Relaxed structures from a DFT study of interstitial H in TiO2 (P42/mnm)

They can include metastable forms, forms that only their symmetry keeps from distorting, and reference structures, such as a clean host or a free molecule. Many lattices were held, and may come from another functional. Learned potentials proposed many of the starting structures, and made any amorphous part.

A supercell with the defect (1 H, 52 O and 26 Ti atoms, charge +1), relaxed in r2SCAN:
79
Lattice="-9.1924 0 -2.9532 0 -4.5962 8.8595 -4.5962 9.1924 0" pbc="T T T"
Ti -9.207 0.094 -2.935
O -5.486 0.905 -1.484
Ti -6.87 2.317 -1.498
O -8.32 3.682 -1.481
O -10.088 5.505 -1.478
Ti -11.538 6.925 -1.49
O -12.896 8.296 -1.472
Ti -9.204 -0.022 0.009
Ti -4.612 -0.016 0.023
O -7.79 1.394 -0.008
O -3.204 1.374 0
O -10.605 3.2 -0.008
O -6.012 3.206 -0.007
Ti -9.11 4.598 -0.032
Ti -4.663 4.625 -0.014
O -12.379 5.994 0.002
O -7.772 5.995 -0.001
O -3.189 5.995 0
O -10.6 7.796 -0.001
O -5.987 7.804 0.019
Ti -6.945 2.266 1.433
O -8.297 -0.902 1.479
O -3.705 -0.909 1.474
O -10.079 0.905 1.479
O -5.493 0.897 1.468
O -0.896 0.904 1.477
Ti -11.4 2.326 1.462
Ti -2.386 2.294 1.508
O -8.299 3.691 1.474
O -3.707 3.693 1.473
O -10.082 5.501 1.482
O -5.488 5.501 1.479
Ti -11.45 6.889 1.471
Ti -6.965 6.894 1.523
O -5.988 3.206 2.932
Ti -9.216 4.627 2.95
Ti -4.563 4.636 2.937
O -6.005 -1.388 2.954
O -1.407 -1.396 2.956
Ti -9.137 0.005 2.969
Ti -4.634 0.039 2.996
O -7.773 1.4 2.954
O -3.191 1.393 2.961
O -10.59 3.208 2.956
O -12.38 5.995 2.953
O -7.784 5.981 2.96
Ti -6.908 -2.253 4.428
O -8.319 -0.916 4.431
O -3.702 -0.905 4.424
O -10.085 0.911 4.429
O -5.476 0.914 4.436
Ti -11.528 2.333 4.438
Ti -6.838 2.429 4.357
O -12.893 3.696 4.428
O -8.299 3.667 4.445
O -3.697 3.696 4.433
O -10.08 5.502 4.429
O -5.484 5.497 4.425
Ti -2.234 -2.294 4.46
O -7.776 -3.202 5.901
O -3.191 -3.211 5.899
O -10.631 -1.418 5.905
O -1.413 -1.4 5.914
O -6.039 -1.345 5.905
Ti -9.405 -0.037 5.91
Ti -4.462 0.012 5.909
H -7.075 0.479 5.898
O -7.692 1.236 5.902
O -3.171 1.398 5.909
O -10.607 3.206 5.909
O -6.009 3.211 5.906
Ti -9.22 4.593 5.908
Ti -4.523 4.595 5.89
O -0.899 -3.696 7.387
Ti -2.337 -2.357 7.367
O -3.707 -0.913 7.391
O -5.477 0.916 7.375
Ti -6.819 2.42 7.449
O -8.299 3.663 7.366

A supercell with the defect (1 H, 52 O and 26 Ti atoms, charge +1), relaxed in HSE06:
79
Lattice="-9.1924 0 -2.9532 0 -4.5962 8.8595 -4.5962 9.1924 0" pbc="T T T"
Ti -9.223 0.106 -2.932
O -5.488 0.895 -1.485
Ti -6.856 2.305 -1.509
O -8.324 3.687 -1.475
O -10.09 5.492 -1.48
Ti -11.539 6.925 -1.496
O -12.896 8.3 -1.469
Ti -9.188 -0.037 0.008
Ti -4.622 -0.01 0.038
O -7.788 1.399 -0.002
O -3.206 1.382 0
O -10.61 3.188 -0.004
O -6.013 3.197 -0.009
Ti -9.094 4.598 -0.043
Ti -4.677 4.631 -0.019
O -12.38 6.001 0.002
O -7.772 6 0.002
O -3.187 6.006 0
O -10.6 7.787 0.001
O -5.991 7.797 0.012
Ti -6.962 2.281 1.424
O -8.3 -0.894 1.479
O -3.708 -0.906 1.47
O -10.077 0.898 1.479
O -5.491 0.888 1.468
O -0.891 0.893 1.475
Ti -11.384 2.319 1.458
Ti -2.401 2.299 1.513
O -8.3 3.695 1.469
O -3.708 3.697 1.479
O -10.082 5.498 1.487
O -5.484 5.492 1.479
Ti -11.44 6.883 1.468
Ti -6.979 6.9 1.531
O -5.992 3.199 2.939
Ti -4.558 4.641 2.932
O -6.009 -1.396 2.956
O -1.409 -1.405 2.958
Ti -9.131 0.025 2.968
Ti -4.644 0.042 3.008
O -7.776 1.407 2.951
O -3.191 1.4 2.96
O -10.59 3.199 2.954
Ti -9.228 4.641 2.956
O -12.379 5.999 2.954
O -7.786 5.989 2.954
Ti -6.926 -2.243 4.426
O -8.321 -0.913 4.424
O -3.705 -0.896 4.427
O -10.086 0.897 4.43
O -5.475 0.905 4.432
Ti -11.536 2.344 4.439
Ti -6.836 2.438 4.357
O -12.892 3.701 4.422
O -8.296 3.676 4.446
O -3.7 3.707 4.436
O -10.074 5.49 4.429
O -5.484 5.491 4.425
Ti -2.218 -2.296 4.467
O -7.779 -3.195 5.901
O -3.191 -3.204 5.904
O -10.633 -1.423 5.907
O -6.047 -1.357 5.907
O -1.418 -1.413 5.91
Ti -9.415 -0.043 5.909
Ti -4.443 0.012 5.912
H -7.074 0.487 5.902
O -7.691 1.24 5.902
O -3.172 1.402 5.912
O -10.607 3.197 5.91
O -6.009 3.201 5.906
Ti -9.21 4.587 5.91
Ti -4.51 4.59 5.882
O -0.899 -3.701 7.393
Ti -2.337 -2.362 7.369
O -3.708 -0.906 7.388
O -5.474 0.907 7.382
O -8.297 3.67 7.364
Ti -6.823 2.43 7.451

A supercell with the defect (1 H, 52 O and 26 Ti atoms, charge +1), relaxed in PBEsol:
79
Lattice="-9.1924 0 -2.9532 0 -4.5962 8.8595 -4.5962 9.1924 0" pbc="T T T"
Ti -9.221 0.104 -2.931
O -5.488 0.905 -1.485
Ti -6.871 2.31 -1.503
O -8.323 3.681 -1.481
O -10.087 5.506 -1.475
Ti -11.543 6.925 -1.491
O -12.897 8.297 -1.472
Ti -9.199 -0.031 0.01
Ti -4.608 -0.013 0.028
O -7.793 1.397 -0.01
O -3.206 1.376 0
O -10.606 3.199 -0.009
O -6.011 3.203 -0.007
Ti -9.097 4.596 -0.033
Ti -4.672 4.628 -0.015
O -12.38 5.995 0.001
O -7.774 5.996 -0.001
O -3.19 5.996 -0.001
O -10.6 7.796 -0.003
O -5.982 7.798 0.02
Ti -6.951 2.272 1.43
O -8.296 -0.9 1.478
O -3.704 -0.907 1.471
O -10.081 0.902 1.478
O -5.496 0.894 1.465
O -0.897 0.903 1.477
Ti -11.391 2.322 1.462
Ti -2.392 2.307 1.51
O -8.298 3.692 1.475
O -3.707 3.696 1.471
O -10.085 5.499 1.482
O -5.491 5.499 1.48
Ti -11.439 6.888 1.467
Ti -6.973 6.9 1.528
O -5.985 3.201 2.929
Ti -4.57 4.641 2.937
O -6.003 -1.39 2.953
O -1.408 -1.398 2.955
Ti -9.132 0.009 2.969
Ti -4.641 0.053 3.002
O -7.775 1.401 2.954
O -3.192 1.394 2.96
O -10.588 3.206 2.956
Ti -9.223 4.636 2.958
O -12.383 5.997 2.953
O -7.786 5.981 2.96
Ti -6.915 -2.245 4.425
O -8.322 -0.917 4.428
O -3.704 -0.905 4.421
O -10.084 0.911 4.426
O -5.474 0.915 4.437
Ti -11.533 2.337 4.439
Ti -6.841 2.432 4.359
O -12.892 3.697 4.427
O -8.3 3.668 4.445
O -3.698 3.696 4.432
O -10.08 5.502 4.43
O -5.486 5.495 4.424
Ti -2.231 -2.296 4.466
O -7.775 -3.202 5.899
O -3.193 -3.209 5.898
O -10.628 -1.42 5.904
O -1.414 -1.401 5.914
O -6.049 -1.333 5.905
Ti -9.407 -0.025 5.912
Ti -4.45 0.004 5.912
H -7.051 0.452 5.894
O -7.68 1.221 5.899
O -3.172 1.399 5.908
O -10.607 3.204 5.909
O -6.012 3.209 5.906
Ti -9.219 4.589 5.915
Ti -4.508 4.589 5.886
O -0.903 -3.698 7.386
Ti -2.331 -2.36 7.37
O -3.707 -0.913 7.394
O -5.476 0.915 7.374
Ti -6.814 2.417 7.448
O -8.298 3.663 7.365

A supercell with the defect (1 H, 52 O and 26 Ti atoms, charge +1), relaxed in RPBE:
79
Lattice="-9.1924 0 -2.9532 0 -4.5962 8.8595 -4.5962 9.1924 0" pbc="T T T"
Ti -9.221 0.11 -2.934
O -5.486 0.912 -1.483
Ti -6.869 2.312 -1.5
O -8.323 3.674 -1.486
O -10.085 5.516 -1.471
Ti -11.547 6.924 -1.492
O -12.897 8.293 -1.475
Ti -9.203 -0.031 0.007
Ti -4.607 -0.022 0.021
O -7.793 1.389 -0.013
O -3.203 1.368 0.001
O -10.603 3.209 -0.012
O -6.014 3.211 -0.005
Ti -9.097 4.588 -0.035
Ti -4.677 4.63 -0.015
O -12.379 5.989 0.003
O -7.77 5.989 -0.003
O -3.188 5.985 0
O -10.6 7.803 -0.004
O -5.982 7.807 0.025
Ti -6.952 2.26 1.433
O -8.295 -0.909 1.478
O -3.705 -0.912 1.475
O -10.078 0.909 1.479
O -5.495 0.903 1.464
O -0.898 0.912 1.48
Ti -11.387 2.321 1.461
Ti -2.392 2.307 1.507
O -8.299 3.684 1.479
O -3.708 3.691 1.469
O -10.082 5.505 1.479
O -5.491 5.508 1.482
Ti -11.437 6.886 1.468
Ti -6.977 6.894 1.525
O -5.984 3.208 2.926
Ti -4.569 4.638 2.938
O -6.002 -1.382 2.952
O -1.406 -1.393 2.954
Ti -9.13 -0.005 2.969
Ti -4.642 0.058 2.998
O -7.77 1.392 2.958
O -3.189 1.389 2.963
O -10.59 3.216 2.959
Ti -9.221 4.632 2.954
O -12.38 5.992 2.953
O -7.784 5.974 2.964
Ti -6.907 -2.245 4.428
O -8.323 -0.923 4.434
O -3.702 -0.912 4.417
O -10.082 0.923 4.423
O -5.474 0.923 4.441
Ti -11.533 2.332 4.438
Ti -6.837 2.434 4.359
O -12.895 3.69 4.432
O -8.303 3.659 4.446
O -3.697 3.687 4.43
O -10.082 5.51 4.431
O -5.485 5.498 4.427
Ti -2.229 -2.294 4.463
O -7.772 -3.208 5.898
O -3.195 -3.213 5.895
O -10.628 -1.416 5.903
O -1.414 -1.391 5.916
O -6.038 -1.332 5.905
Ti -9.414 -0.017 5.911
Ti -4.449 -0.004 5.908
H -7.063 0.465 5.896
O -7.687 1.225 5.901
O -3.17 1.394 5.906
O -10.606 3.208 5.91
O -6.008 3.218 5.906
Ti -9.223 4.589 5.91
Ti -4.503 4.586 5.886
O -0.903 -3.693 7.382
Ti -2.338 -2.364 7.369
O -3.708 -0.92 7.397
O -5.475 0.923 7.371
Ti -6.806 2.421 7.448
O -8.299 3.656 7.364
